Relaxed structures from a DFT study of EtCOOH adsorbed on bare monoclinic WO3(001)

They can include metastable forms and reference structures, such as a clean host or a free molecule. Learned potentials proposed many of the starting structures, and made any amorphous part.

A slab (C3H6O98W32), relaxed in r2SCAN+rVV10 with the first 64 atoms held:
139
Lattice="10.4162 0 0 -0.0416 10.4161 0 0 0 37" pbc="T T F"
O 4.424 1.112 5
O 9.318 1.441 5.007
O 9.612 6.32 5
O 4.089 6.649 5.007
W 4.149 1.048 6.661
W 9.277 1.123 6.662
O 8.126 4.812 6.746
O 2.88 4.854 6.699
W 4.048 6.331 6.662
W 9.336 6.256 6.661
O 2.897 10.02 6.746
O 8.067 10.062 6.699
O 2.665 2.281 6.782
O 5.561 5.127 6.781
O 7.852 7.489 6.782
O 0.332 10.335 6.781
O 7.856 2.3 7.171
O 0.109 2.528 7.24
O 5.28 2.561 7.194
O 0.368 5.108 7.168
O 2.628 7.508 7.171
O 5.297 7.737 7.24
O 0.051 7.769 7.194
O 5.555 10.316 7.168
W 1.564 3.659 7.407
W 6.673 3.763 7.408
W 6.751 8.867 7.407
W 1.444 8.971 7.408
O 9.296 0.739 8.964
O 3.805 1.02 8.976
O 4.067 5.947 8.964
O 8.992 6.228 8.976
O 1.916 3.687 9.095
O 6.723 4.072 9.104
O 7.103 8.895 9.095
O 1.494 9.28 9.104
W 4.215 0.994 10.665
W 9.344 1.102 10.664
O 0.459 2.131 10.727
O 5.624 2.179 10.667
O 8.207 2.538 10.728
O 0.05 4.708 10.725
W 9.402 6.202 10.665
W 4.115 6.31 10.664
O 5.646 7.339 10.727
O 0.395 7.387 10.667
O 2.978 7.746 10.728
O 5.237 9.916 10.725
O 3.039 2.491 11.233
O 5.211 4.751 11.222
O 2.626 5.152 11.223
O 8.226 7.699 11.233
O -0.018 9.959 11.222
O 7.813 10.36 11.223
W 1.601 3.622 11.293
W 6.707 3.693 11.293
O 7.883 5.107 11.284
W 6.788 8.83 11.293
W 1.478 8.902 11.293
O 2.654 10.315 11.284
O 4.554 1.029 12.857
O 9.432 1.367 12.868
O 9.741 6.237 12.857
O 4.203 6.575 12.868
O 6.738 3.25 12.976
O 1.196 3.593 12.987
O 1.505 8.462 12.977
O 6.381 8.803 12.986
W 4.139 0.992 14.547
O 3.061 4.717 14.532
W 4.231 6.126 14.546
W 9.328 6.205 14.547
W 9.459 0.923 14.562
O 2.716 2.135 14.595
O 8.315 4.679 14.612
O 5.739 5.084 14.605
O 7.903 7.349 14.589
O 3.085 9.878 14.604
O 8.239 9.937 14.554
O 0.505 10.291 14.641
O 7.97 2.1 15.124
O 5.291 2.489 15.12
O 0.478 5.131 15.117
O 2.733 7.283 15.104
O 0.062 7.702 15.126
O 5.659 10.333 15.127
O 0.139 2.446 15.192
W 6.812 3.517 15.174
W 1.534 3.634 15.167
O 5.312 7.648 15.177
W 1.592 8.716 15.179
W 6.714 8.833 15.169
O 3.8 0.941 16.727
O 4.22 5.726 16.73
O 8.997 6.161 16.731
O 9.431 0.558 16.758
O 1.99 3.64 16.85
O 6.843 3.917 16.868
O 7.136 8.786 16.856
O 1.684 9.063 16.881
W 4.177 0.962 18.41
O 0.539 2.078 18.438
W 4.293 6.033 18.428
W 9.364 6.181 18.416
W 9.539 0.873 18.468
O 8.301 2.359 18.517
O 5.637 2.074 18.579
O 0.14 4.705 18.616
O 5.669 7.241 18.611
O 0.424 7.27 18.597
O 5.312 9.905 18.613
O 3.101 7.502 18.704
O 3.087 2.338 19.05
O 0.168 9.864 18.972
O 7.962 10.222 19.029
W 6.931 3.47 19.127
W 1.59 3.57 19.095
O 5.374 4.674 19.081
O 2.803 5.004 19.098
O 8.058 4.981 19.145
O 8.278 7.554 19.057
W 6.783 8.798 19.128
W 1.688 8.686 19.165
O 2.833 10.177 19.158
O 9.641 1.366 20.586
O 6.95 3.082 20.777
O 1.239 3.45 20.765
O 1.59 8.395 20.829
O 6.486 8.744 20.796
H 9.309 9.143 21.467
C 9.379 1.405 21.792
H 7.538 0.406 21.868
H 0.202 2.786 21.994
C 8.458 0.446 22.454
C 9.072 9.473 22.479
O 9.982 2.273 22.559
H 8.382 8.756 22.92
H 9.994 9.482 23.06
H 8.23 0.798 23.459

A slab (C3H6O98W32), relaxed in r2SCAN+rVV10 with the first 64 atoms held:
139
Lattice="10.4162 0 0 -0.0416 10.4161 0 0 0 37" pbc="T T F"
O 4.424 1.112 5
O 9.318 1.441 5.007
O 9.612 6.32 5
O 4.089 6.649 5.007
W 4.149 1.048 6.661
W 9.277 1.123 6.662
O 8.126 4.812 6.746
O 2.88 4.854 6.699
W 4.048 6.331 6.662
W 9.336 6.256 6.661
O 2.897 10.02 6.746
O 8.067 10.062 6.699
O 2.665 2.281 6.782
O 5.561 5.127 6.781
O 7.852 7.489 6.782
O 0.332 10.335 6.781
O 7.856 2.3 7.171
O 0.109 2.528 7.24
O 5.28 2.561 7.194
O 0.368 5.108 7.168
O 2.628 7.508 7.171
O 5.297 7.737 7.24
O 0.051 7.769 7.194
O 5.555 10.316 7.168
W 1.564 3.659 7.407
W 6.673 3.763 7.408
W 6.751 8.867 7.407
W 1.444 8.971 7.408
O 9.296 0.739 8.964
O 3.805 1.02 8.976
O 4.067 5.947 8.964
O 8.992 6.228 8.976
O 1.916 3.687 9.095
O 6.723 4.072 9.104
O 7.103 8.895 9.095
O 1.494 9.28 9.104
W 4.215 0.994 10.665
W 9.344 1.102 10.664
O 0.459 2.131 10.727
O 5.624 2.179 10.667
O 8.207 2.538 10.728
O 0.05 4.708 10.725
W 9.402 6.202 10.665
W 4.115 6.31 10.664
O 5.646 7.339 10.727
O 0.395 7.387 10.667
O 2.978 7.746 10.728
O 5.237 9.916 10.725
O 3.039 2.491 11.233
O 5.211 4.751 11.222
O 2.626 5.152 11.223
O 8.226 7.699 11.233
O -0.018 9.959 11.222
O 7.813 10.36 11.223
W 1.601 3.622 11.293
W 6.707 3.693 11.293
O 7.883 5.107 11.284
W 6.788 8.83 11.293
W 1.478 8.902 11.293
O 2.654 10.315 11.284
O 4.554 1.029 12.857
O 9.432 1.367 12.868
O 9.741 6.237 12.857
O 4.203 6.575 12.868
O 6.744 3.249 12.976
O 1.197 3.589 12.987
O 1.517 8.458 12.976
O 6.381 8.8 12.987
W 9.467 0.909 14.546
O 3.057 4.718 14.54
W 4.237 6.118 14.547
W 9.334 6.205 14.546
O 8.25 9.922 14.537
W 4.153 0.998 14.562
O 2.726 2.137 14.611
O 8.326 4.67 14.606
O 5.742 5.078 14.612
O 7.898 7.335 14.579
O 3.096 9.884 14.634
O 0.518 10.288 14.608
O 7.977 2.079 15.123
O 5.309 2.492 15.125
O 0.478 5.127 15.115
O 2.741 7.288 15.118
O 0.062 7.701 15.105
O 5.677 10.327 15.13
O 0.136 2.435 15.184
W 6.838 3.512 15.175
W 1.529 3.626 15.171
O 5.317 7.644 15.185
W 1.598 8.716 15.175
W 6.721 8.823 15.164
O 9.464 0.504 16.714
O 4.215 5.712 16.723
O 9.001 6.17 16.736
O 3.855 0.968 16.769
O 7.184 8.769 16.845
O 1.945 3.628 16.861
O 6.909 3.913 16.868
O 1.623 9.066 16.878
W 9.528 0.83 18.407
W 4.285 6.029 18.418
W 9.35 6.196 18.426
W 4.219 1.005 18.472
O 5.7 2.109 18.465
O 5.359 9.865 18.452
O 0.49 2.042 18.586
O 0.131 4.718 18.642
O 5.675 7.225 18.609
O 0.409 7.285 18.621
O 8.35 2.313 18.661
O 3.097 7.506 18.658
O 3.074 2.379 18.993
W 6.926 3.472 19.14
W 1.578 3.595 19.132
O 5.37 4.662 19.057
O 2.801 5.025 19.115
O 8.256 7.553 19.061
W 6.751 8.815 19.079
O 0.14 9.891 19.071
O 2.814 10.166 19.063
O 7.985 10.226 19.052
O 8.06 4.975 19.157
W 1.698 8.69 19.155
O 4.752 0.853 20.591
O 6.844 3.116 20.791
O 1.282 3.474 20.797
O 1.681 8.411 20.825
O 6.398 8.806 20.755
H 4.126 3.404 21.424
C 4.41 0.717 21.772
H 2.5 1.558 21.861
H 5.51 9.654 21.94
C 3.429 1.615 22.437
C 3.931 3.063 22.44
O 4.899 10.196 22.508
H 3.172 3.706 22.879
H 4.854 3.156 23.012
H 3.237 1.252 23.446

A slab (C3H6O98W32), relaxed in r2SCAN+rVV10 with the first 64 atoms held:
139
Lattice="10.4162 0 0 -0.0416 10.4161 0 0 0 37" pbc="T T F"
O 4.424 1.112 5
O 9.318 1.441 5.007
O 9.612 6.32 5
O 4.089 6.649 5.007
W 4.149 1.048 6.661
W 9.277 1.123 6.662
O 8.126 4.812 6.746
O 2.88 4.854 6.699
W 4.048 6.331 6.662
W 9.336 6.256 6.661
O 2.897 10.02 6.746
O 8.067 10.062 6.699
O 2.665 2.281 6.782
O 5.561 5.127 6.781
O 7.852 7.489 6.782
O 0.332 10.335 6.781
O 7.856 2.3 7.171
O 0.109 2.528 7.24
O 5.28 2.561 7.194
O 0.368 5.108 7.168
O 2.628 7.508 7.171
O 5.297 7.737 7.24
O 0.051 7.769 7.194
O 5.555 10.316 7.168
W 1.564 3.659 7.407
W 6.673 3.763 7.408
W 6.751 8.867 7.407
W 1.444 8.971 7.408
O 9.296 0.739 8.964
O 3.805 1.02 8.976
O 4.067 5.947 8.964
O 8.992 6.228 8.976
O 1.916 3.687 9.095
O 6.723 4.072 9.104
O 7.103 8.895 9.095
O 1.494 9.28 9.104
W 4.215 0.994 10.665
W 9.344 1.102 10.664
O 0.459 2.131 10.727
O 5.624 2.179 10.667
O 8.207 2.538 10.728
O 0.05 4.708 10.725
W 9.402 6.202 10.665
W 4.115 6.31 10.664
O 5.646 7.339 10.727
O 0.395 7.387 10.667
O 2.978 7.746 10.728
O 5.237 9.916 10.725
O 3.039 2.491 11.233
O 5.211 4.751 11.222
O 2.626 5.152 11.223
O 8.226 7.699 11.233
O -0.018 9.959 11.222
O 7.813 10.36 11.223
W 1.601 3.622 11.293
W 6.707 3.693 11.293
O 7.883 5.107 11.284
W 6.788 8.83 11.293
W 1.478 8.902 11.293
O 2.654 10.315 11.284
O 4.554 1.029 12.857
O 9.432 1.367 12.868
O 9.741 6.237 12.857
O 4.203 6.575 12.868
O 6.741 3.246 12.976
O 1.202 3.586 12.988
O 1.513 8.454 12.975
O 6.386 8.797 12.987
W 9.472 0.91 14.546
O 3.062 4.718 14.548
W 4.242 6.119 14.547
W 9.337 6.195 14.547
O 8.254 9.922 14.546
W 4.155 0.985 14.562
O 2.732 2.134 14.627
O 8.328 4.664 14.592
O 5.746 5.077 14.603
O 7.904 7.332 14.595
O 3.096 9.877 14.614
O 0.52 10.287 14.602
O 7.978 2.08 15.125
O 5.31 2.489 15.135
O 0.482 5.126 15.108
O 2.743 7.287 15.119
O 0.063 7.698 15.115
O 5.681 10.327 15.122
O 0.138 2.436 15.18
W 6.834 3.508 15.17
W 1.536 3.623 15.176
O 5.321 7.643 15.185
W 1.595 8.711 15.169
W 6.729 8.822 15.172
O 9.48 0.511 16.719
O 4.236 5.717 16.718
O 9.007 6.133 16.739
O 3.859 0.917 16.766
O 1.929 3.631 16.869
O 6.916 3.927 16.862
O 7.177 8.78 16.854
O 1.629 9.082 16.868
W 9.525 0.832 18.413
O 5.697 2.13 18.389
W 4.286 6.041 18.411
W 9.365 6.179 18.427
W 4.234 0.989 18.466
O 5.372 9.886 18.529
O 0.48 2.045 18.646
O 8.338 2.317 18.616
O 5.674 7.235 18.64
O 0.411 7.285 18.564
O 3.095 7.509 18.613
O 0.138 4.716 18.699
O 3.078 2.369 18.97
O 5.376 4.665 19.043
W 6.913 3.472 19.094
O 2.815 5.028 19.11
O 8.051 4.962 19.149
O 8.272 7.539 19.077
W 1.694 8.692 19.129
W 6.777 8.799 19.133
O 0.146 9.884 19.062
O 2.818 10.155 19.075
O 8.004 10.231 19.085
W 1.604 3.586 19.163
O 4.751 1.046 20.583
O 6.825 3.07 20.754
O 1.36 3.477 20.834
O 1.668 8.356 20.791
O 6.439 8.788 20.794
H 2.079 0.803 21.455
C 4.763 0.818 21.796
H 3.702 9.407 21.898
H 6.156 2.046 21.994
C 2.403 0.585 22.472
C 3.746 10.337 22.467
O 5.626 1.431 22.564
H 1.638 10.325 22.924
H 2.414 1.519 23.035
H 4.088 10.123 23.478

A slab (C3H6O98W32), relaxed in r2SCAN+rVV10 with the first 64 atoms held:
139
Lattice="10.4162 0 0 -0.0416 10.4161 0 0 0 37" pbc="T T F"
O 4.424 1.112 5
O 9.318 1.441 5.007
O 9.612 6.32 5
O 4.089 6.649 5.007
W 4.149 1.048 6.661
W 9.277 1.123 6.662
O 8.126 4.812 6.746
O 2.88 4.854 6.699
W 4.048 6.331 6.662
W 9.336 6.256 6.661
O 2.897 10.02 6.746
O 8.067 10.062 6.699
O 2.665 2.281 6.782
O 5.561 5.127 6.781
O 7.852 7.489 6.782
O 0.332 10.335 6.781
O 7.856 2.3 7.171
O 0.109 2.528 7.24
O 5.28 2.561 7.194
O 0.368 5.108 7.168
O 2.628 7.508 7.171
O 5.297 7.737 7.24
O 0.051 7.769 7.194
O 5.555 10.316 7.168
W 1.564 3.659 7.407
W 6.673 3.763 7.408
W 6.751 8.867 7.407
W 1.444 8.971 7.408
O 9.296 0.739 8.964
O 3.805 1.02 8.976
O 4.067 5.947 8.964
O 8.992 6.228 8.976
O 1.916 3.687 9.095
O 6.723 4.072 9.104
O 7.103 8.895 9.095
O 1.494 9.28 9.104
W 4.215 0.994 10.665
W 9.344 1.102 10.664
O 0.459 2.131 10.727
O 5.624 2.179 10.667
O 8.207 2.538 10.728
O 0.05 4.708 10.725
W 9.402 6.202 10.665
W 4.115 6.31 10.664
O 5.646 7.339 10.727
O 0.395 7.387 10.667
O 2.978 7.746 10.728
O 5.237 9.916 10.725
O 3.039 2.491 11.233
O 5.211 4.751 11.222
O 2.626 5.152 11.223
O 8.226 7.699 11.233
O -0.018 9.959 11.222
O 7.813 10.36 11.223
W 1.601 3.622 11.293
W 6.707 3.693 11.293
O 7.883 5.107 11.284
W 6.788 8.83 11.293
W 1.478 8.902 11.293
O 2.654 10.315 11.284
O 4.554 1.029 12.857
O 9.432 1.367 12.868
O 9.741 6.237 12.857
O 4.203 6.575 12.868
O 6.742 3.245 12.975
O 1.199 3.589 12.987
O 1.512 8.455 12.976
O 6.389 8.794 12.988
W 9.47 0.912 14.547
W 4.149 0.987 14.547
O 3.066 4.715 14.545
W 4.242 6.119 14.546
O 8.248 9.926 14.548
O 2.717 2.125 14.595
O 8.324 4.67 14.614
O 5.748 5.079 14.602
W 9.342 6.193 14.562
O 7.919 7.343 14.627
O 3.098 9.873 14.592
O 0.516 10.285 14.604
O 7.971 2.08 15.119
O 5.292 2.49 15.115
O 0.493 5.119 15.121
O 2.748 7.289 15.125
O 0.08 7.697 15.136
O 5.669 10.334 15.108
O 0.133 2.436 15.185
W 6.823 3.503 15.17
W 1.541 3.614 15.172
O 5.325 7.644 15.18
W 1.604 8.716 15.17
W 6.723 8.831 15.176
O 9.462 0.511 16.718
O 3.818 0.925 16.739
O 4.249 5.721 16.719
O 9.045 6.125 16.766
O 1.989 3.573 16.854
O 6.857 3.874 16.869
O 7.116 8.839 16.869
O 1.687 9.136 16.862
W 9.512 0.835 18.411
W 4.177 0.971 18.426
W 4.293 6.042 18.413
O 0.464 7.341 18.39
O 0.183 4.679 18.53
W 9.42 6.197 18.466
O 0.483 2.029 18.64
O 5.637 2.079 18.566
O 8.321 2.302 18.614
O 5.664 7.255 18.645
O 3.106 7.525 18.617
O 5.324 9.925 18.697
O 8.263 7.577 18.971
O 0.145 9.876 19.043
O 3.082 2.331 19.078
W 6.92 3.486 19.13
W 1.589 3.59 19.134
O 5.372 4.678 19.062
O 8.045 4.949 19.076
O 2.814 5.024 19.086
W 1.681 8.682 19.095
O 2.821 10.171 19.149
O 8 10.237 19.11
W 6.791 8.794 19.162
O 9.936 6.256 20.583
O 6.894 3.151 20.792
O 1.25 3.58 20.794
O 1.592 8.281 20.755
O 6.544 8.686 20.833
H 7.254 6.021 21.456
C 9.94 6.036 21.797
H 8.92 4.208 21.896
H 0.912 7.268 21.997
C 8.964 5.137 22.467
C 7.579 5.801 22.473
O 0.379 6.656 22.567
H 6.857 5.124 22.924
H 7.59 6.735 23.037
H 9.305 4.922 23.478
